Relaxed structures: P63/mcm Nb5N6(0001) on P63/mmc AuSn(0001)

3 cells of Nb5N6(0001) on 4 of AuSn(0001), with [01-10] along [11-20]; the film is strained by −3.8% and −3.8% in the plane and +2.8% along its normal. The learned potential PET-MAD placed the film on the substrate, for up to three pairs of terminations. DFT then relaxed up to 6 Å on each side of the interface, with the rest of the substrate held and the rest of the film rigid, and the same atoms of each slab alone.

The interface (20 Au, 54 N, 45 Nb and 20 Sn atoms), relaxed in r2SCAN+rVV10:
139
Lattice="8.6686 0 0 -4.3343 7.5072 0 0 0 43.2" pbc="T T F"
Sn 2.16 1.251 6.995
Sn 6.495 1.251 6.995
Sn -0.007 5.005 6.995
Sn 4.328 5.005 6.995
Au 4.328 0 8.181
Au 8.662 0 8.181
Au 2.161 3.754 8.181
Au 6.495 3.754 8.181
Sn -0.003 2.502 9.629
Sn 4.331 2.502 9.629
Sn -2.17 6.256 9.629
Sn 2.164 6.256 9.629
Au 4.332 0 11.059
Au 8.666 0 11.059
Au 2.165 3.753 11.059
Au 6.499 3.753 11.059
Sn 2.167 1.251 12.467
Sn 6.501 1.251 12.467
Sn 0 5.005 12.467
Sn 4.334 5.005 12.467
Au 0 0 13.864
Au 4.334 0 13.864
Au -2.167 3.754 13.864
Au 2.167 3.754 13.864
Sn 2.194 6.379 15.207
Sn -0.248 2.339 15.345
Sn 4.243 2.545 15.33
Sn -2.077 6.21 15.322
Au 1.458 4.105 16.447
Au 4.499 0.106 16.664
Au 6.379 3.739 16.723
Au 4.487 7.222 16.718
Au 6.968 1.284 18.036
Au 3.61 3.423 18.043
Au -0.419 5.266 18.26
Au 2.261 0.439 18.407
Sn 0.667 2.699 18.633
Sn 2.209 6.053 18.591
Sn 5.45 5.428 18.681
Sn 4.635 1.345 19.327
Nb 7.679 1.412 20.809
Nb 3.356 3.953 20.811
Nb -1.01 6.392 20.803
N 6.268 2.205 21.843
N 3.363 2.303 21.844
N 3.353 7.296 21.842
N 0.414 2.224 21.876
N 1.929 4.717 21.865
N 4.747 4.738 21.869
N -0.987 4.775 21.86
N -2.407 7.209 21.864
N 0.405 7.229 21.851
Nb 6.204 0.537 23.201
Nb 0.496 0.565 23.204
Nb 3.33 0.613 23.201
Nb 1.874 3.046 23.199
Nb -1.002 3.11 23.211
Nb 4.83 3.068 23.205
Nb -2.459 5.547 23.211
Nb 0.491 5.569 23.197
Nb 3.328 5.62 23.214
N 0.453 2.232 24.569
N 6.239 2.229 24.57
N 3.351 2.251 24.567
N -0.984 4.75 24.569
N 1.904 4.735 24.571
N 4.783 4.735 24.568
N -2.427 7.239 24.573
N 0.446 7.239 24.561
N 3.349 7.257 24.57
Nb 4.784 1.396 25.843
Nb 7.685 1.41 25.821
Nb 0.45 3.904 25.845
Nb 3.349 3.911 25.823
Nb -0.984 6.414 25.822
Nb 4.785 6.404 25.845
N 0.434 0.557 27.142
N 3.365 0.561 27.143
N 6.23 0.594 27.142
N -0.969 3.064 27.143
N 1.896 3.096 27.142
N 4.768 3.059 27.142
N -2.438 5.599 27.142
N 0.434 5.562 27.142
N 3.365 5.566 27.143
Nb 0.481 2.22 28.496
Nb 3.314 2.224 28.494
Nb 6.235 2.272 28.495
Nb -1.02 4.727 28.494
Nb 4.816 4.723 28.496
Nb 1.9 4.774 28.495
Nb 0.481 7.225 28.496
Nb 3.314 7.229 28.494
Nb -2.434 7.277 28.495
N 0.432 0.555 29.848
N 3.367 0.562 29.848
N 6.232 0.596 29.849
N -0.967 3.064 29.848
N 1.897 3.098 29.849
N 4.767 3.057 29.848
N -2.437 5.601 29.849
N 0.432 5.559 29.848
N 3.367 5.567 29.848
Nb 4.79 1.402 31.17
Nb 7.678 1.404 31.17
Nb 0.456 3.904 31.17
Nb 3.344 3.906 31.17
Nb -0.991 6.408 31.17
Nb 4.79 6.407 31.17
N 0.442 2.241 32.489
N 6.239 2.231 32.487
N 3.351 2.251 32.488
N 1.905 4.733 32.487
N 4.776 4.744 32.489
N -0.983 4.754 32.488
N -2.429 7.235 32.487
N 0.442 7.246 32.489
N 3.351 7.256 32.488
Nb 6.213 0.544 33.827
Nb 0.49 0.568 33.828
Nb 3.33 0.602 33.826
Nb 1.879 3.047 33.827
Nb -1.004 3.105 33.826
Nb 4.824 3.07 33.828
Nb -2.456 5.549 33.827
Nb 0.49 5.573 33.828
Nb 3.33 5.607 33.826
N 0.415 2.23 35.214
N 6.261 2.212 35.217
N 3.352 2.276 35.211
N 1.927 4.714 35.217
N 4.749 4.732 35.214
N -0.982 4.779 35.211
N -2.407 7.217 35.217
N 0.415 7.235 35.214
N 3.352 7.281 35.211
Nb 7.68 1.401 36.156
Nb 3.346 3.903 36.156
Nb -0.988 6.406 36.156

The strained slab of P63/mcm Nb5N6(0001) alone (54 N and 45 Nb atoms), relaxed in r2SCAN+rVV10:
99
Lattice="8.6686 0 0 -4.3343 7.5072 0 0 0 28.8" pbc="T T F"
Nb 7.706 1.395 6.761
Nb 3.372 3.898 6.761
Nb -0.963 6.4 6.761
N 0.451 2.221 7.717
N 6.284 2.205 7.716
N 3.381 2.262 7.717
N 1.95 4.707 7.716
N 4.785 4.723 7.717
N -0.954 4.765 7.717
N -2.385 7.209 7.716
N 0.451 7.226 7.717
N 3.381 7.267 7.717
Nb 6.232 0.53 9.096
Nb 0.525 0.554 9.094
Nb 3.359 0.604 9.098
Nb 1.898 3.033 9.096
Nb -0.975 3.107 9.098
Nb 4.859 3.056 9.094
Nb -2.436 5.535 9.096
Nb 0.525 5.559 9.094
Nb 3.359 5.609 9.098
N 0.471 2.224 10.444
N 4.805 4.726 10.444
N 0.471 7.229 10.444
N 3.383 2.248 10.45
N 6.271 2.215 10.453
N 1.936 4.717 10.453
N -0.952 4.751 10.45
N -2.398 7.22 10.453
N 3.383 7.253 10.45
Nb 7.715 1.404 11.734
Nb 3.381 3.906 11.734
Nb -0.953 6.409 11.734
Nb 4.809 1.385 11.753
Nb 0.475 3.887 11.753
Nb 4.809 6.39 11.753
N 0.457 0.552 13.046
N 3.389 0.556 13.047
N 6.253 0.589 13.046
N -0.946 3.059 13.047
N 1.919 3.091 13.046
N 4.791 3.054 13.046
N -2.415 5.594 13.046
N 0.457 5.556 13.046
N 3.388 5.561 13.047
Nb 0.505 2.215 14.401
Nb 3.337 2.219 14.399
Nb 6.258 2.267 14.399
Nb -0.997 4.722 14.399
Nb 4.839 4.717 14.401
Nb 1.923 4.769 14.399
Nb 0.504 7.22 14.401
Nb 3.337 7.224 14.399
Nb -2.411 7.271 14.399
N 0.455 0.549 15.753
N 3.39 0.557 15.752
N 6.255 0.591 15.754
N -0.944 3.059 15.752
N 1.92 3.093 15.754
N 4.79 3.052 15.753
N -2.414 5.596 15.754
N 0.455 5.554 15.753
N 3.39 5.562 15.752
Nb 4.813 1.397 17.075
Nb 7.701 1.399 17.074
Nb 0.479 3.899 17.075
Nb 3.367 3.901 17.074
Nb -0.968 6.403 17.074
Nb 4.813 6.402 17.075
N 0.465 2.236 18.394
N 3.374 2.246 18.392
N 6.262 2.225 18.391
N -0.96 4.748 18.392
N 1.928 4.728 18.391
N 4.799 4.739 18.394
N -2.406 7.23 18.391
N 0.465 7.241 18.394
N 3.374 7.251 18.392
Nb 6.236 0.539 19.731
Nb 0.513 0.563 19.732
Nb 3.353 0.597 19.73
Nb 1.902 3.042 19.731
Nb -0.981 3.1 19.73
Nb 4.847 3.065 19.732
Nb -2.433 5.544 19.731
Nb 0.513 5.568 19.732
Nb 3.353 5.602 19.73
N 0.438 2.225 21.119
N 6.284 2.207 21.121
N 3.376 2.271 21.115
N 1.95 4.709 21.121
N 4.772 4.727 21.119
N -0.959 4.773 21.115
N -2.384 7.211 21.121
N 0.438 7.23 21.119
N 3.375 7.276 21.115
Nb 7.703 1.396 22.061
Nb 3.369 3.898 22.061
Nb -0.965 6.401 22.061

The interface (20 Au, 54 N, 45 Nb and 20 Sn atoms), relaxed in r2SCAN+rVV10:
139
Lattice="8.6686 0 0 -4.3343 7.5072 0 0 0 43.2" pbc="T T F"
Au 2.161 3.743 6.836
Au 6.495 3.743 6.836
Au -0.006 7.496 6.836
Au 4.328 7.496 6.836
Sn 2.162 1.244 8.008
Sn 6.497 1.244 8.008
Sn -0.005 4.998 8.008
Sn 4.33 4.998 8.008
Au 0.003 0.003 9.646
Au 4.337 0.003 9.646
Au -2.165 3.757 9.646
Au 2.17 3.757 9.646
Sn 0.002 2.504 11.004
Sn 4.337 2.504 11.004
Sn -2.165 6.258 11.004
Sn 2.169 6.258 11.004
Au 0 0 12.445
Au 4.334 0 12.445
Au -2.167 3.754 12.445
Au 2.167 3.754 12.445
Sn 2.167 1.251 13.841
Sn 6.501 1.251 13.841
Sn 0 5.005 13.841
Sn 4.334 5.005 13.841
Au 8.568 0.04 15.236
Au 4.411 0.006 15.267
Au 2.172 3.606 15.285
Au 6.476 3.777 15.289
Sn -2.213 6.476 16.345
Sn 2.15 6.07 16.466
Sn 4.411 2.474 16.706
Sn -0.109 2.568 16.682
Au 8.216 0.106 18.098
Au -2.164 4.421 18.087
Au 4.89 0.071 18.204
Au 2.199 3.332 18.214
Sn 2.223 0.538 18.793
Sn 6.585 2.013 19.152
Sn 0.357 5.078 19.22
Sn 4.035 5.14 19.202
Nb 2.175 2.369 21.006
Nb -2.16 4.815 21
Nb 2.171 7.34 20.985
N 5.101 0.636 22.043
N 7.907 0.651 22.044
N 3.58 3.167 22.046
N 2.185 0.74 22.079
N 0.759 3.151 22.051
N 6.518 3.225 22.065
N 5.101 5.647 22.075
N -0.764 5.664 22.065
N 2.183 5.7 22.064
Nb 0.7 1.479 23.396
Nb 3.664 1.501 23.398
Nb 6.497 1.541 23.397
Nb -0.675 4.005 23.406
Nb 5.039 3.982 23.409
Nb 2.161 4.05 23.411
Nb 0.707 6.481 23.393
Nb 3.657 6.504 23.393
Nb -2.175 6.555 23.402
N 2.178 0.685 24.766
N 5.073 0.667 24.762
N 7.947 0.666 24.757
N 0.735 3.168 24.771
N 3.617 3.166 24.762
N 6.513 3.179 24.768
N -0.717 5.674 24.761
N 2.179 5.689 24.768
N 5.069 5.676 24.774
Nb -0.721 2.336 26.035
Nb 2.182 2.345 26.014
Nb -2.153 4.848 26.01
Nb 3.617 4.836 26.038
Nb -0.72 7.338 26.031
Nb 2.175 7.348 26.01
N 0.727 1.53 27.335
N 3.599 1.493 27.335
N 6.531 1.497 27.336
N -0.735 3.995 27.335
N 2.196 3.999 27.336
N 5.061 4.032 27.335
N -2.138 6.502 27.336
N 0.727 6.535 27.335
N 3.599 6.497 27.335
Nb 2.145 0.658 28.687
Nb 5.066 0.705 28.688
Nb 7.981 0.654 28.689
Nb 0.731 3.208 28.688
Nb 3.647 3.156 28.689
Nb 6.48 3.16 28.687
Nb -0.688 5.658 28.689
Nb 2.145 5.663 28.687
Nb 5.066 5.71 28.688
N 0.728 1.532 30.042
N 3.598 1.49 30.041
N 6.533 1.498 30.041
N -0.737 3.993 30.041
N 2.198 4 30.041
N 5.063 4.034 30.042
N -2.136 6.503 30.041
N 0.728 6.537 30.042
N 3.598 6.495 30.041
Nb -0.713 2.338 31.363
Nb 2.175 2.34 31.363
Nb -2.159 4.842 31.363
Nb 3.621 4.84 31.363
Nb -0.713 7.342 31.363
Nb 2.175 7.344 31.363
N 2.182 0.685 32.681
N 5.07 0.664 32.68
N 7.942 0.675 32.682
N 0.736 3.166 32.68
N 3.607 3.177 32.682
N 6.517 3.187 32.681
N -0.727 5.68 32.682
N 2.182 5.689 32.681
N 5.07 5.669 32.68
Nb 0.71 1.48 34.019
Nb 3.655 1.504 34.02
Nb 6.495 1.538 34.019
Nb -0.679 4.006 34.02
Nb 2.161 4.041 34.019
Nb 5.044 3.983 34.019
Nb -2.173 6.543 34.019
Nb 0.71 6.485 34.019
Nb 3.655 6.508 34.02
N 5.092 0.645 35.409
N 2.184 0.709 35.403
N 7.915 0.663 35.407
N 0.758 3.148 35.409
N 3.58 3.166 35.407
N 6.518 3.212 35.403
N 5.092 5.65 35.409
N -0.754 5.668 35.407
N 2.183 5.714 35.403
Nb 2.177 2.337 36.349
Nb -2.157 4.839 36.349
Nb 2.177 7.341 36.349
